Relaxed structures from a DFT study of the aqueous cleavage of the Si-Si bond of SiH-Si at a corner of a ten-atom cage cut from silicon and capped with H, as on a (111) face (a cluster model of silicon) by water; 3 further explicit waters

They can include metastable forms and fragments. Learned potentials proposed many of the starting structures.

The reactants' complex (24 H, 4 O and 10 Si atoms, singlet), relaxed in B3LYP-D4 in a continuum of water:
38
pbc="F F F"
Si 0.696 0.487 2.337
Si -0.297 -1.51 1.605
Si -2.518 -1.588 2.361
Si -3.713 0.24 1.5
Si -2.708 2.229 2.239
Si -0.488 2.326 1.484
Si -0.481 2.262 -0.863
Si -1.448 0.258 -1.609
Si -0.289 -1.588 -0.74
Si -3.667 0.171 -0.847
O 3.529 1.013 -0.811
O 3.888 -1.58 0.039
O 2.576 0.114 -3.221
O 3.559 -2.378 -2.581
H 2.114 0.546 1.885
H 0.69 0.535 3.826
H 0.461 -2.676 2.147
H -3.155 -2.861 1.921
H -2.549 -1.553 3.85
H -5.126 0.185 1.976
H -3.468 3.401 1.72
H -2.74 2.287 3.727
H 0.147 3.592 1.952
H -1.262 3.416 -1.392
H 0.913 2.386 -1.37
H -1.427 0.212 -3.1
H -0.956 -2.842 -1.193
H 1.107 -1.605 -1.244
H -4.316 -1.083 -1.324
H -4.439 1.321 -1.396
H 2.873 1.471 -0.264
H 2.889 0.541 -2.383
H 3.143 -1.898 0.57
H 3.637 0.121 -0.395
H 3.048 0.574 -3.931
H 3.176 -1.525 -2.907
H 3.747 -1.968 -0.861
H 2.854 -3.032 -2.703

The products' complex (24 H, 4 O and 10 Si atoms, singlet), relaxed in B3LYP-D4 in a continuum of water:
38
pbc="F F F"
Si 1.854 -3.449 0.016
Si -0.281 -3.084 0.919
Si -0.272 -1.193 2.32
Si 1.49 0.324 1.97
Si 2.608 0.342 -0.097
Si 2.482 -1.648 -1.35
Si 0.889 -1.314 -3.038
Si -1.127 -0.79 -1.95
Si -1.836 -2.7 -0.793
Si 0.721 2.488 2.442
O -0.86 0.379 -0.788
O -0.281 2.822 -1.644
O -2.456 3.918 -0.396
O -3.03 1.412 0.575
H 1.856 -4.709 -0.779
H 2.84 -3.608 1.121
H -0.689 -4.274 1.722
H -0.15 -1.653 3.734
H -1.578 -0.491 2.211
H 2.528 -0.019 2.988
H 4.04 0.621 0.21
H 2.123 1.477 -0.928
H 3.822 -1.924 -1.946
H 0.709 -2.542 -3.862
H 1.341 -0.214 -3.936
H -2.156 -0.321 -2.924
H -3.193 -2.517 -0.205
H -1.888 -3.848 -1.741
H 0.158 2.563 3.818
H 1.823 3.483 2.336
H -2.255 0.959 0.166
H -0.569 1.283 -1.106
H -0.345 2.869 1.483
H -1.006 3.327 -1.195
H -2.229 4.518 0.331
H -2.717 3.07 0.043
H 0.544 3.148 -1.254
H -2.91 1.291 1.529

An intermediate (24 H, 4 O and 10 Si atoms, singlet), relaxed in B3LYP-D4 in a continuum of water:
38
pbc="F F F"
Si -0.239 1.025 4.093
Si -1.49 -0.852 3.455
Si 0.098 -2.497 2.942
Si 1.222 -1.816 1
Si 2.365 0.188 1.411
Si 0.878 1.823 2.19
Si -0.698 2.359 0.528
Si -1.47 0.503 -0.688
Si -2.654 -0.33 1.47
Si -0.311 -1.538 -0.763
O -0.755 1.066 -2.321
O 1.874 1.154 -2.644
O -0.738 -0.43 -4.511
O 1.754 -0.465 -4.531
H 0.738 0.709 5.175
H -1.125 2.108 4.611
H -2.306 -1.31 4.624
H -0.559 -3.811 2.675
H 1.069 -2.715 4.054
H 2.215 -2.859 0.598
H 3.021 0.658 0.154
H 3.454 -0.036 2.406
H 1.653 3.054 2.536
H -1.847 3.02 1.215
H -0.082 3.416 -0.334
H -2.87 0.566 -1.214
H -3.476 -1.569 1.214
H -3.702 0.656 1.924
H -1.299 -2.654 -0.67
H 0.447 -1.773 -2.029
H -1.107 1.926 -2.603
H -0.844 0.108 -3.666
H 2.318 0.812 -1.851
H 0.89 1.169 -2.432
H -1.132 -1.297 -4.328
H 0.695 -0.518 -4.606
H 1.913 0.22 -3.731
H 2.101 -0.07 -5.35

An intermediate (24 H, 4 O and 10 Si atoms, singlet), relaxed in B3LYP-D4 in a continuum of water:
38
pbc="F F F"
Si -3.723 -0.773 0.327
Si -1.854 -1.763 -0.688
Si -0.199 -2.272 0.908
Si 0.295 -0.68 2.57
Si -1.709 0.302 3.29
Si -3 1.118 1.51
Si -1.925 2.656 0.089
Si -0.565 1.816 -1.651
Si -1.286 -0.285 -2.42
Si 1.705 1.04 1.785
O 2.268 -2.132 -2.437
O 4.657 0.46 -0.327
O 1.055 1.749 -1.223
O 2.94 0.35 -2.241
H -4.724 -0.415 -0.717
H -4.38 -1.715 1.277
H -2.267 -3.052 -1.324
H -0.665 -3.542 1.542
H 1.053 -2.635 0.174
H 0.766 -1.516 3.726
H -1.41 1.419 4.233
H -2.583 -0.656 4.032
H -4.192 1.829 2.065
H -3.021 3.395 -0.609
H -1.167 3.66 0.887
H -0.649 2.787 -2.779
H -0.257 -0.865 -3.328
H -2.524 -0.079 -3.229
H 1.82 1.835 3.071
H 3.027 0.28 1.891
H 2.637 -0.623 -2.326
H 1.892 -2.437 -1.594
H 5.25 -0.307 -0.282
H 4.119 0.417 0.49
H 1.256 1.616 -0.213
H 2.15 0.906 -1.891
H 1.556 -2.261 -3.086
H 3.654 0.376 -1.506

A reactant or product on its own (18 H, 1 O and 10 Si atoms, singlet), relaxed in B3LYP-D4 in a continuum of water:
29
pbc="F F F"
O 1.006 0.245 3.073
Si 0.417 1.713 2.527
Si 1.686 2.567 0.729
Si 1.167 1.656 -1.375
Si 1.731 -0.611 -1.62
Si 0.472 -2.043 -0.252
Si 0.867 -4.282 -0.828
Si -1.825 -1.571 -0.372
Si -2.338 0.711 -0.147
Si -1.874 1.604 1.976
Si -1.134 1.914 -1.764
H 0.99 -0.518 2.473
H 0.585 2.615 3.697
H 3.139 2.403 1.018
H 1.4 4.029 0.649
H 1.928 2.427 -2.403
H 3.181 -0.819 -1.347
H 1.478 -0.994 -3.037
H 0.909 -1.839 1.162
H 2.314 -4.609 -0.726
H 0.425 -4.508 -2.229
H 0.107 -5.199 0.063
H -2.542 -2.371 0.659
H -2.312 -2.016 -1.708
H -3.801 0.873 -0.401
H -2.39 3.004 1.981
H -2.609 0.845 3.027
H -1.499 3.357 -1.698
H -1.478 1.415 -3.125
